Relaxed structures from a DFT study of a Si dangling bond (backed by three N) near the interface of Si3N4 on the polar faces of GaN

They can include metastable forms and reference structures, such as a clean host or a free molecule. Learned potentials proposed many of the starting structures, and made any amorphous part.

A reaction's end (Ga75H21N146Si50), relaxed in r2SCAN:
292
Lattice="11.4786 0 0 -0.4415 11.4701 0 -0.2932 -0.2245 23.9293" pbc="T T T"
H 7.292 10.284 0.028
N 10.196 1.217 0.486
N 0.063 6.625 0.56
N 9.241 4.376 0.667
N 1.71 0.431 0.839
N 7.027 1.944 0.82
N 3.893 2.708 0.833
N 6.107 4.966 0.827
N 2.189 8.853 0.837
N 10.559 9.627 0.791
N 4.324 11.089 0.778
N 0.856 3.574 0.882
N 3.103 5.78 0.878
N 8.329 7.341 0.93
N 5.286 8.083 0.919
N 7.445 10.391 1.02
Ga 8.762 2.499 1.258
Ga 9.255 10.962 1.34
Ga 3.399 0.904 1.449
Ga 0.443 1.687 1.38
Ga 5.731 3.158 1.417
Ga 10.992 4.86 1.426
Ga 7.87 5.534 1.413
Ga 1.813 7.024 1.373
Ga 10.156 7.828 1.354
Ga 0.863 10.181 1.387
Ga 6.553 0.258 1.455
Ga 2.657 4.083 1.494
Ga 4.774 6.285 1.485
Ga 3.937 9.342 1.496
Ga 7.026 8.601 1.565
N 0.381 1.74 3.35
N 8.82 2.499 3.278
N 10.993 4.826 3.347
N 10.126 7.843 3.316
N 9.24 10.933 3.312
N 6.552 0.185 3.409
N 3.492 0.947 3.404
N 5.678 3.245 3.387
N 2.606 4.002 3.431
N 7.899 5.538 3.357
N 4.832 6.32 3.431
N 1.715 7.085 3.359
N 3.926 9.364 3.417
N 0.832 10.121 3.363
N 7.023 8.607 3.47
Ga 1.703 0.447 3.992
Ga 10.113 1.236 3.997
Ga 7.036 1.986 3.963
Ga 3.929 2.727 4.042
Ga 0.831 3.509 4.003
Ga 9.23 4.265 3.978
Ga 6.131 5.019 4.016
Ga 3.041 5.806 4.009
Ga -0.033 6.598 4.018
Ga 8.368 7.32 4.009
Ga 2.139 8.861 4.023
Ga 10.55 9.641 3.98
Ga 7.475 10.42 4.013
Ga 5.249 8.092 4.071
Ga 4.36 11.157 4.058
N 7.022 1.984 5.937
N 9.227 4.275 5.934
N 10.54 9.647 5.939
N 1.699 0.457 5.964
N 10.106 1.224 5.961
N 3.914 2.742 5.99
N 0.822 3.511 5.959
N 6.129 5.032 5.963
N 3.03 5.807 5.966
N -0.056 6.583 5.965
N 8.353 7.341 5.954
N 5.237 8.101 6.002
N 2.139 8.877 5.972
N 7.466 10.413 5.964
N 4.353 11.161 6.003
Ga 6.57 0.208 6.6
Ga 3.456 0.966 6.625
Ga 0.391 1.732 6.625
Ga 8.775 2.493 6.585
Ga 5.688 3.243 6.591
Ga 2.587 4.023 6.606
Ga 10.989 4.789 6.59
Ga 7.896 5.552 6.562
Ga 4.797 6.3 6.598
Ga 1.719 7.09 6.598
Ga 10.11 7.878 6.598
Ga 7.017 8.624 6.576
Ga 3.901 9.374 6.614
Ga 0.818 10.153 6.622
Ga 9.227 10.912 6.611
N 8.762 2.501 8.539
N 5.671 3.24 8.543
N 10.993 4.795 8.544
N 7.883 5.57 8.5
N 4.79 6.293 8.546
N 1.716 7.097 8.539
N 10.108 7.911 8.548
N 6.999 8.631 8.52
N 6.55 0.198 8.562
N 3.446 0.972 8.579
N 0.391 1.732 8.6
N 2.578 4.023 8.563
N 3.89 9.362 8.553
N 0.817 10.156 8.595
N 9.217 10.915 8.571
Ga 9.205 4.305 9.125
Ga -0.057 6.608 9.135
Ga 8.335 7.359 9.117
Ga 5.234 8.089 9.134
Ga 10.088 1.232 9.195
Ga 6.996 1.983 9.186
Ga 3.9 2.756 9.212
Ga 0.832 3.519 9.24
Ga 6.129 5.022 9.15
Ga 3.012 5.808 9.193
Ga 2.131 8.867 9.225
Ga 7.446 10.401 9.184
Ga 4.319 11.147 9.17
Ga 1.709 0.449 9.284
Ga 10.546 9.685 9.282
N 9.188 4.347 11.05
N 8.335 7.386 11.032
N 10.058 1.251 11.137
N 6.132 4.994 11.1
N 2.992 5.814 11.137
N -0.073 6.647 11.053
N 5.234 8.058 11.07
N 4.27 11.103 11.106
N 6.988 1.967 11.156
N 3.891 2.767 11.168
N 0.816 3.535 11.239
N 2.132 8.847 11.183
N 7.425 10.4 11.152
N 1.716 0.441 11.271
N 10.546 9.752 11.316
Ga 10.949 4.879 11.644
Ga 6.472 0.16 11.703
Ga 8.767 2.572 11.696
Ga 7.859 5.631 11.704
Ga 4.786 6.262 11.688
Ga 10.078 7.909 11.729
Ga 6.987 8.595 11.696
Ga 3.921 9.294 11.742
Ga 5.664 3.228 11.769
Ga 1.66 7.061 11.81
Ga 3.491 0.976 11.851
Ga 0.344 1.72 11.851
Ga 2.593 4.063 11.909
Ga 9.119 11.007 11.864
Ga 0.912 10.119 12.013
H 3.812 1.146 13.445
H 0.198 1.508 13.388
N 6.083 -0.025 13.529
N 8.934 2.958 13.553
N 10.767 5.219 13.572
N 8.053 5.782 13.622
N 4.988 6.114 13.582
N 9.963 7.837 13.628
N 6.955 8.288 13.585
N 1.365 7.15 13.729
N 4.022 8.698 13.731
N 2.933 4.282 13.78
N 9.005 0.001 13.932
N 5.559 3.142 13.85
H -0.036 4.556 13.985
N 1.512 9.845 13.97
H 6.528 3.381 14.09
Si 9.128 4.587 14.069
Si 8.368 7.423 14.142
H 4.234 9.633 14.114
Si 5.46 7.621 14.178
Si 4.538 4.658 14.331
Si -0.253 6.852 14.258
H 0.427 2.657 14.403
Si 5.542 1.31 14.536
Si 2.338 8.367 14.464
H 9.301 10.976 14.486
Si 6.935 11.166 14.605
Si 8.797 1.717 14.706
N 0.527 3.4 15.102
Si 2.15 3.904 15.24
N 7.215 1.366 15.256
Si 0.841 10.613 15.277
N 1.475 0.819 15.543
N 9.197 4.353 15.737
N 10.615 10.671 15.707
N 3.332 2.739 15.832
N 4.61 0.435 15.872
N 10.048 1.854 15.932
N 5.643 7.644 15.892
N 8.429 7.838 15.854
N 6.558 10.15 15.901
N -0.43 6.787 16.012
Si 10.602 3.471 16.123
N 4.689 4.839 16.061
N 2.738 8.079 16.142
Si -0.146 0.827 16.308
Si 2.994 1.182 16.29
H 9.03 5.13 16.362
N 1.93 5.261 16.366
Si 6.998 8.566 16.435
Si 4.519 3.346 16.944
Si 9.752 7.566 16.913
Si 4.311 7.946 16.861
N 1.224 10.047 16.926
Si 5.237 10.842 16.88
H 6.394 2.043 16.999
Si 0.493 5.777 17.131
Si 3.425 5.395 17.171
Si -0.431 10.216 17.326
N 4.203 9.58 17.505
N 5.652 2.322 17.647
N -0.367 4.163 17.576
Si 2.465 9.181 17.598
N 2.605 1.365 17.95
H 6.755 5.942 17.876
N 10.241 8.918 17.947
N -0.226 0.358 18.038
N 6.822 0.076 18.137
N 9.336 6.403 18.1
N 3.962 6.736 18.053
N 7.064 8.734 18.148
N 3.503 4.019 18.177
H 2.07 0.625 18.378
H 8.922 2.068 18.48
N 0.538 6.78 18.561
Si 7.876 5.858 18.826
Si 7.34 10.328 18.876
Si 2.749 2.742 18.968
Si 10.133 3.913 18.987
Si 5.828 1.215 19.067
N 8.431 4.293 19.177
N 9.492 2.175 19.332
N 2.082 8.861 19.334
Si 10.52 6.498 19.362
Si 10.353 0.628 19.523
N 8.951 10.642 19.549
Si 6.494 8.078 19.715
Si 10.086 9.272 19.662
Si 4.113 6.355 19.771
N 4.946 -0.134 19.914
Si 1.509 7.311 19.936
N 1.382 3.042 20.004
N 3.999 2.315 20.066
N 10.953 4.963 20.061
N 5.221 5.056 20.133
N 6.482 2.351 20.225
N 2.462 5.905 20.234
N 4.859 7.931 20.233
N 7.467 6.777 20.267
N 9.866 7.748 20.322
N 6.642 9.713 20.32
Si 7.935 3.176 20.39
N 2.186 0.346 20.521
Si 1.15 4.673 20.628
H 6.024 5.511 20.589
N -0.024 9.895 20.578
Si 1.735 10.081 20.594
Si 5.127 3.413 20.728
Si 3.834 0.764 20.785
Si 4.773 9.708 20.798
Si 1.177 1.613 21.084
H -0.392 10.672 21.139
N 11.031 0.918 21.167
Si 8.683 7.311 21.493
N 0.672 7.397 21.575
H 0.119 8.253 21.561
N 3.135 9.851 21.697
N 7.852 3.74 21.938
Si 7.275 10.064 21.917
N 8.423 0.262 22.183
N 0.829 4.853 22.338
N 8.204 8.705 22.322
N 4.63 3.608 22.396
N 9.582 5.996 22.377
N 5.543 10.124 22.395
N 4.158 0.927 22.455
N 1.788 2.308 22.549
H 7.644 0.787 22.605
Si 9.883 1.236 22.578
N 10.364 2.972 22.596
Si -0.144 6.241 22.672
Si 9.15 4.282 22.801
Si 3.531 2.396 23.036
Si 5.56 4.979 23.012
Si 4.072 10.807 22.956
Si 0.529 3.358 23.091
H 1.957 8.629 23.744
H 10.185 9.388 23.7
H 7.973 7.276 23.85
H 5.032 7.86 23.826

A reaction's end (Ga75H21N146Si50), relaxed in r2SCAN:
292
Lattice="11.4786 0 0 -0.4415 11.4701 0 -0.2932 -0.2245 23.9293" pbc="T T T"
H 7.261 10.308 0.027
N 10.175 1.229 0.437
N 0.061 6.629 0.549
N 9.211 4.412 0.693
N 6.178 5.031 0.728
N 7.01 1.97 0.771
N 3.824 2.707 0.82
N 0.765 3.571 0.843
N 3.084 5.777 0.837
N 2.187 8.861 0.833
N 10.56 9.642 0.785
N 4.31 11.109 0.783
N 1.709 0.433 0.865
N 8.337 7.368 0.942
N 5.28 8.097 0.903
N 7.432 10.413 1.015
Ga 8.751 2.507 1.244
Ga 5.714 3.212 1.315
Ga 9.248 10.975 1.318
Ga 6.542 0.287 1.441
Ga 0.416 1.678 1.362
Ga 10.97 4.884 1.433
Ga 4.781 6.269 1.404
Ga 1.813 7.032 1.363
Ga 10.164 7.848 1.354
Ga 0.86 10.183 1.395
Ga 3.391 0.901 1.49
Ga 2.592 4.096 1.463
Ga 7.88 5.569 1.482
Ga 3.935 9.35 1.494
Ga 7.016 8.621 1.562
N 0.367 1.746 3.339
N 8.808 2.511 3.262
N 5.663 3.274 3.317
N 10.983 4.839 3.349
N 1.711 7.093 3.347
N 10.126 7.853 3.316
N 9.235 10.943 3.297
N 6.545 0.206 3.394
N 3.488 0.955 3.424
N 2.582 4.012 3.401
N 7.895 5.558 3.394
N 4.825 6.325 3.379
N 3.924 9.374 3.413
N 0.829 10.127 3.367
N 7.018 8.62 3.467
Ga 7.015 2.013 3.938
Ga 1.692 0.455 3.994
Ga 10.101 1.243 3.99
Ga 3.924 2.749 4.015
Ga 0.817 3.513 3.999
Ga 9.226 4.27 3.987
Ga 6.112 5.032 4.004
Ga 3.041 5.813 3.985
Ga -0.033 6.609 4.02
Ga 8.369 7.346 4.021
Ga 2.138 8.866 4.022
Ga 10.545 9.653 3.98
Ga 7.468 10.437 4.004
Ga 5.243 8.089 4.055
Ga 4.361 11.163 4.061
N 7.015 1.996 5.916
N 9.227 4.279 5.936
N 3.033 5.81 5.947
N 10.539 9.653 5.939
N 1.697 0.462 5.964
N 10.102 1.229 5.954
N 3.915 2.751 5.969
N 0.821 3.515 5.953
N 6.125 5.037 5.951
N -0.054 6.588 5.965
N 8.355 7.351 5.961
N 5.237 8.101 5.989
N 2.141 8.88 5.971
N 7.464 10.422 5.956
N 4.354 11.165 6.001
Ga 6.571 0.218 6.595
Ga 3.457 0.974 6.617
Ga 0.388 1.737 6.624
Ga 8.769 2.497 6.582
Ga 5.684 3.25 6.588
Ga 2.589 4.028 6.597
Ga 10.991 4.793 6.591
Ga 7.893 5.558 6.559
Ga 4.796 6.304 6.596
Ga 1.724 7.09 6.596
Ga 10.114 7.883 6.604
Ga 7.014 8.632 6.576
Ga 3.906 9.376 6.612
Ga 0.82 10.155 6.622
Ga 9.225 10.917 6.61
N 8.765 2.5 8.535
N 5.675 3.241 8.539
N 11 4.795 8.543
N 7.887 5.57 8.497
N 4.797 6.293 8.544
N 1.725 7.092 8.537
N 7.004 8.632 8.519
N 6.556 0.2 8.557
N 3.453 0.972 8.573
N 0.396 1.732 8.596
N 2.585 4.023 8.556
N 10.117 7.909 8.553
N 3.9 9.361 8.551
N 0.824 10.152 8.593
N 9.222 10.913 8.57
Ga 9.211 4.305 9.124
Ga -0.047 6.605 9.14
Ga 8.341 7.358 9.121
Ga 5.242 8.087 9.139
Ga 10.092 1.231 9.193
Ga 6.999 1.983 9.187
Ga 3.905 2.755 9.214
Ga 0.841 3.518 9.24
Ga 6.136 5.021 9.155
Ga 3.021 5.804 9.197
Ga 2.142 8.863 9.223
Ga 7.45 10.402 9.187
Ga 4.326 11.146 9.174
Ga 1.714 0.447 9.281
Ga 10.553 9.683 9.285
N 9.202 4.343 11.049
N 8.349 7.38 11.037
N 10.067 1.244 11.133
N 6.147 4.987 11.106
N 3.01 5.804 11.142
N -0.055 6.637 11.059
N 5.251 8.051 11.076
N 4.282 11.097 11.11
N 6.997 1.962 11.155
N 3.901 2.76 11.169
N 0.832 3.53 11.236
N 2.151 8.833 11.18
N 7.433 10.397 11.155
N 1.722 0.43 11.264
N 10.558 9.744 11.319
Ga 6.48 0.157 11.717
Ga 8.778 2.567 11.692
Ga 10.964 4.869 11.651
Ga 7.875 5.625 11.715
Ga 4.802 6.255 11.701
Ga 10.095 7.899 11.736
Ga 7.003 8.59 11.705
Ga 0.355 1.714 11.849
Ga 5.672 3.22 11.774
Ga 1.679 7.051 11.817
Ga 3.937 9.285 11.75
Ga 3.494 0.967 11.862
Ga 2.608 4.054 11.92
Ga 9.13 11.002 11.867
Ga 0.934 10.105 12.008
H 3.76 1.119 13.442
H 0.205 1.525 13.386
N 6.102 -0.011 13.549
N 8.946 2.948 13.544
N 10.794 5.195 13.584
N 8.082 5.773 13.633
N 5.016 6.103 13.596
N 9.998 7.816 13.635
N 6.986 8.283 13.596
N 1.403 7.115 13.741
N 4.06 8.677 13.744
N 2.951 4.276 13.794
N 9.024 -0.014 13.927
N 5.581 3.135 13.864
H -0.014 4.53 14.001
N 1.569 9.802 13.955
H 6.553 3.386 14.085
Si 9.15 4.568 14.079
H 4.26 9.615 14.127
Si 8.401 7.416 14.154
Si 5.497 7.61 14.195
Si 4.557 4.651 14.348
Si -0.217 6.829 14.267
H 0.45 2.654 14.444
Si 2.385 8.324 14.481
H 9.323 10.959 14.475
Si 5.604 1.326 14.576
Si 6.959 11.165 14.621
Si 8.835 1.707 14.7
N 0.554 3.39 15.148
Si 0.89 10.58 15.245
N 7.26 1.369 15.274
Si 2.176 3.9 15.262
N 1.515 0.789 15.481
N 9.205 4.317 15.746
N 10.664 10.627 15.667
N 3.371 2.733 15.841
N 4.657 0.46 15.903
N 10.098 1.824 15.895
N 5.691 7.647 15.906
N 8.463 7.846 15.865
N 6.593 10.177 15.941
N -0.39 6.772 16.018
N 4.705 4.836 16.079
Si 10.615 3.445 16.167
N 2.799 8.024 16.171
Si -0.106 0.788 16.265
Si 3.016 1.167 16.252
H 9.044 5.104 16.36
N 1.952 5.24 16.4
Si 7.034 8.585 16.449
Si 9.801 7.563 16.903
Si 4.372 7.922 16.902
N 1.277 10.011 16.891
Si 5.267 10.87 16.933
Si 4.555 3.341 16.963
H 6.471 2.088 17.098
Si 3.447 5.385 17.202
Si 0.499 5.733 17.154
Si -0.377 10.179 17.289
N 4.236 9.572 17.52
N 11.072 4.185 17.614
Si 2.505 9.159 17.6
N 5.723 2.393 17.723
H 6.806 6.04 17.845
N 2.552 1.328 17.889
N 10.298 8.896 17.939
N -0.157 0.3 17.991
N 9.399 6.408 18.095
N 4.063 6.687 18.106
N 6.795 0.133 18.203
N 3.507 3.987 18.194
N 7.066 8.766 18.16
H 1.974 0.602 18.285
H 8.703 2.125 18.648
N 0.607 6.72 18.596
Si 7.922 5.976 18.802
Si 2.715 2.683 18.906
Si 7.332 10.369 18.889
Si 10.036 3.868 19.04
N 9.617 2.187 19.092
Si 5.79 1.312 19.189
N 8.337 4.408 19.342
N 2.101 8.836 19.341
Si 10.331 0.665 19.393
Si 10.57 6.478 19.382
N 8.957 10.654 19.486
Si 10.095 9.277 19.639
Si 6.504 8.116 19.726
Si 4.277 6.277 19.832
N 4.003 2.16 19.926
Si 1.604 7.254 19.944
N 4.961 -0.16 19.974
N 1.42 3 20.019
N 10.94 4.928 20.073
N 5.411 4.896 20.203
N 2.57 5.849 20.286
N 7.503 6.853 20.251
N 9.907 7.747 20.319
N 4.891 7.913 20.278
N 6.64 9.736 20.335
N 2.13 0.304 20.5
N 6.391 2.479 20.456
Si 7.114 4.031 20.477
Si 1.145 4.629 20.613
N -0.043 9.874 20.598
Si 1.705 10.041 20.593
Si 4.863 3.357 20.749
Si 3.771 0.678 20.78
Si 4.774 9.701 20.824
Si 1.094 1.557 21.044
N 10.953 0.925 21.098
H -0.407 10.686 21.109
Si 8.704 7.362 21.479
H 0.158 8.203 21.524
N 0.715 7.348 21.564
N 3.113 9.858 21.707
Si 7.257 10.079 21.927
N 8.354 0.272 22.155
N 7.408 4.348 22.181
N 4.074 3.639 22.267
N 0.792 4.793 22.326
N 8.223 8.742 22.326
H 3.616 4.545 22.366
N 9.58 6.022 22.371
N 5.522 10.129 22.422
H 7.557 0.812 22.514
N 4.069 0.947 22.451
Si 9.793 1.242 22.494
N 10.11 3.019 22.52
N 1.545 2.183 22.581
Si -0.135 6.221 22.659
Si 8.999 4.394 22.846
Si 6.014 5.266 22.91
Si 4.045 10.821 22.964
Si 3.261 2.308 23.056
Si 0.338 3.325 23.053
H 1.953 8.643 23.741
H 10.197 9.399 23.693
H 5.037 7.9 23.81
H 7.983 7.298 23.86

A reaction's end (Ga75H21N146Si50), relaxed in r2SCAN:
292
Lattice="11.4786 0 0 -0.4415 11.4701 0 -0.2932 -0.2245 23.9293" pbc="T T T"
H 7.329 10.279 0.033
N 10.207 1.216 0.485
N 0.082 6.624 0.567
N 9.276 4.378 0.686
N 7.041 1.947 0.815
N 3.897 2.699 0.837
N 2.209 8.849 0.839
N 10.581 9.632 0.797
N 4.333 11.092 0.782
N 1.73 0.43 0.856
N 0.869 3.573 0.891
N 6.204 4.999 0.911
N 3.11 5.761 0.881
N 8.364 7.349 0.946
N 5.312 8.087 0.903
N 7.463 10.393 1.025
Ga 8.777 2.503 1.26
Ga 9.273 10.964 1.346
Ga 0.455 1.684 1.381
Ga 5.748 3.168 1.396
Ga 11.02 4.86 1.441
Ga 4.81 6.271 1.414
Ga 1.835 7.02 1.376
Ga 10.186 7.836 1.366
Ga 0.885 10.179 1.395
Ga 6.567 0.261 1.45
Ga 3.417 0.898 1.473
Ga 2.665 4.073 1.51
Ga 7.95 5.545 1.471
Ga 3.959 9.337 1.496
Ga 7.046 8.601 1.567
N 8.835 2.503 3.282
N 10.149 7.847 3.326
N 9.257 10.935 3.317
N 6.567 0.189 3.407
N 3.51 0.947 3.419
N 0.395 1.74 3.354
N 5.693 3.254 3.373
N 2.622 3.999 3.441
N 11.014 4.828 3.36
N 7.934 5.547 3.399
N 4.853 6.319 3.394
N 1.734 7.086 3.36
N 3.945 9.364 3.416
N 0.851 10.122 3.369
N 7.041 8.608 3.472
Ga 1.717 0.448 3.998
Ga 10.126 1.237 4.001
Ga 7.048 1.993 3.958
Ga 3.951 2.73 4.044
Ga 0.847 3.508 4.012
Ga 9.255 4.262 3.998
Ga 6.146 5.028 4.012
Ga 3.069 5.81 3.997
Ga -0.012 6.6 4.026
Ga 8.392 7.332 4.026
Ga 2.157 8.861 4.024
Ga 10.568 9.645 3.988
Ga 7.489 10.423 4.014
Ga 5.265 8.082 4.061
Ga 4.379 11.154 4.062
N 7.033 1.987 5.934
N 9.242 4.274 5.948
N 10.553 9.65 5.946
N 1.711 0.459 5.97
N 10.118 1.225 5.965
N 3.929 2.744 5.992
N 0.835 3.512 5.967
N 6.141 5.035 5.961
N 3.045 5.81 5.96
N -0.042 6.585 5.972
N 8.368 7.348 5.967
N 5.25 8.1 5.996
N 2.152 8.879 5.974
N 7.478 10.416 5.965
N 4.366 11.161 6.005
Ga 6.582 0.212 6.599
Ga 3.468 0.967 6.625
Ga 0.402 1.734 6.63
Ga 8.785 2.493 6.59
Ga 5.701 3.247 6.592
Ga 2.602 4.026 6.604
Ga 11.004 4.791 6.598
Ga 7.908 5.555 6.563
Ga 4.81 6.302 6.598
Ga 1.734 7.091 6.598
Ga 10.126 7.881 6.606
Ga 7.026 8.628 6.578
Ga 3.915 9.373 6.612
Ga 0.831 10.154 6.626
Ga 9.238 10.914 6.613
N 8.769 2.501 8.543
N 5.679 3.243 8.544
N 11.001 4.798 8.55
N 7.89 5.572 8.501
N 4.797 6.296 8.546
N 1.723 7.099 8.539
N 7.005 8.634 8.521
N 6.557 0.2 8.562
N 3.454 0.974 8.58
N 0.398 1.733 8.604
N 2.586 4.026 8.562
N 10.117 7.913 8.555
N 3.897 9.364 8.552
N 0.825 10.158 8.599
N 9.225 10.916 8.574
Ga 9.212 4.307 9.126
Ga 6.137 5.024 9.149
Ga -0.048 6.61 9.14
Ga 8.341 7.362 9.118
Ga 5.24 8.091 9.134
Ga 10.094 1.233 9.197
Ga 7.002 1.984 9.187
Ga 3.907 2.759 9.21
Ga 0.84 3.521 9.241
Ga 3.019 5.81 9.192
Ga 2.139 8.868 9.226
Ga 7.453 10.403 9.184
Ga 4.326 11.148 9.168
Ga 1.716 0.451 9.286
Ga 10.553 9.687 9.286
N 9.189 4.349 11.05
N 8.337 7.388 11.033
N 10.06 1.251 11.138
N 6.134 4.996 11.098
N 2.993 5.816 11.136
N -0.071 6.648 11.058
N 5.236 8.062 11.07
N 4.271 11.104 11.104
N 6.989 1.967 11.156
N 3.892 2.77 11.167
N 0.817 3.537 11.239
N 2.134 8.846 11.185
N 7.428 10.401 11.151
N 1.719 0.443 11.276
N 10.548 9.754 11.32
Ga 10.949 4.88 11.646
Ga 6.474 0.159 11.703
Ga 8.768 2.573 11.694
Ga 7.86 5.634 11.704
Ga 4.788 6.265 11.683
Ga 10.079 7.91 11.733
Ga 6.988 8.597 11.697
Ga 3.922 9.295 11.744
Ga 3.496 0.979 11.846
Ga 5.666 3.231 11.768
Ga 1.661 7.061 11.814
Ga 0.345 1.722 11.852
Ga 2.592 4.065 11.905
Ga 9.12 11.009 11.867
Ga 0.915 10.119 12.012
H 3.833 1.153 13.444
H 0.194 1.518 13.388
N 6.075 -0.037 13.525
N 8.926 2.96 13.55
N 10.759 5.218 13.574
N 8.046 5.783 13.623
N 4.984 6.117 13.576
N 9.957 7.837 13.633
N 6.95 8.291 13.586
N 1.357 7.143 13.735
N 4.015 8.696 13.735
N 5.551 3.145 13.844
N 2.921 4.289 13.778
N 8.998 -0.001 13.928
H -0.045 4.554 13.988
N 1.509 9.838 13.967
H 6.519 3.384 14.09
Si 9.118 4.587 14.071
Si 8.361 7.424 14.145
H 4.226 9.632 14.117
Si 5.456 7.623 14.176
Si 4.53 4.662 14.319
Si -0.262 6.849 14.262
H 0.416 2.662 14.404
Si 5.527 1.304 14.524
Si 2.332 8.36 14.467
H 9.293 10.975 14.484
Si 6.927 11.163 14.604
Si 8.786 1.715 14.699
N 0.518 3.401 15.107
N 7.204 1.364 15.245
Si 2.141 3.907 15.238
Si 0.828 10.605 15.267
N 1.462 0.813 15.521
N 9.183 4.348 15.738
N 10.601 10.665 15.695
N 3.322 2.74 15.822
N 4.598 0.436 15.865
N 10.038 1.851 15.924
N 5.636 7.647 15.889
N 8.416 7.837 15.858
N 6.552 10.156 15.908
N 4.681 4.842 16.045
N -0.447 6.777 16.018
Si 10.588 3.467 16.124
N 2.727 8.066 16.149
Si -0.158 0.821 16.294
Si 2.979 1.179 16.268
H 9.008 5.121 16.368
N 1.922 5.253 16.381
Si 6.988 8.57 16.441
Si 4.526 3.344 16.916
Si 9.732 7.555 16.921
Si 4.305 7.952 16.856
N 1.207 10.04 16.915
Si 5.228 10.851 16.885
H 6.413 2.047 16.987
Si 0.478 5.771 17.136
Si 3.427 5.386 17.166
Si -0.449 10.209 17.315
N 4.186 9.584 17.495
N 5.666 2.338 17.622
N 11.093 4.161 17.581
Si 2.451 9.186 17.593
N 2.564 1.364 17.92
N 10.223 8.914 17.944
N -0.238 0.352 18.025
H 6.693 5.92 17.961
N 3.989 6.72 18.044
N 6.781 0.089 18.148
N 9.298 6.398 18.11
N 3.531 4.012 18.176
N 7.041 8.739 18.154
H 2.01 0.636 18.343
H 8.887 2.074 18.475
N 0.51 6.78 18.562
Si 2.763 2.724 18.944
Si 7.845 5.865 18.88
Si 7.31 10.34 18.878
Si 10.106 3.907 18.987
Si 5.753 1.249 19.073
N 8.415 4.303 19.208
N 9.478 2.176 19.312
N 2.06 8.866 19.331
Si 10.494 6.488 19.363
Si 10.331 0.631 19.503
N 8.933 10.646 19.536
Si 6.485 8.082 19.73
Si 10.067 9.274 19.657
Si 4.099 6.398 19.752
N 4.933 -0.172 19.92
N 4.071 2.22 19.949
Si 1.466 7.332 19.939
N 1.438 3.045 20.025
N 10.944 4.949 20.06
N 6.466 2.382 20.221
N 2.429 5.936 20.226
N 4.834 7.963 20.218
N 7.458 6.799 20.3
N 9.865 7.747 20.325
N 6.638 9.716 20.33
Si 7.917 3.198 20.425
N 2.166 0.344 20.514
N 5.017 5.107 20.458
Si 1.139 4.673 20.619
N -0.044 9.898 20.576
Si 1.715 10.08 20.598
Si 5.095 3.385 20.713
Si 3.819 0.724 20.781
Si 4.764 9.713 20.8
N 11.01 0.928 21.144
Si 1.156 1.606 21.079
H -0.412 10.68 21.13
Si 8.683 7.323 21.501
N 0.66 7.409 21.59
H 0.097 8.257 21.587
N 3.115 9.859 21.706
Si 7.269 10.071 21.924
N 7.872 3.701 21.976
N 8.413 0.268 22.188
Si 4.452 5.35 22.181
N 4.381 3.608 22.303
N 0.84 4.847 22.336
N 8.205 8.715 22.336
N 4.15 0.934 22.447
N 9.585 5.998 22.386
N 5.532 10.123 22.401
H 7.638 0.796 22.612
Si 9.875 1.245 22.574
N 1.73 2.255 22.572
N 10.371 2.973 22.607
Si -0.141 6.237 22.681
Si 9.157 4.278 22.815
Si 3.451 2.359 23.049
Si 4.064 10.809 22.961
Si 0.519 3.352 23.1
H 1.974 8.628 23.746
H 10.207 9.393 23.706
H 5.988 4.715 23.824
H 5.046 7.894 23.81
H 8.016 7.269 23.864
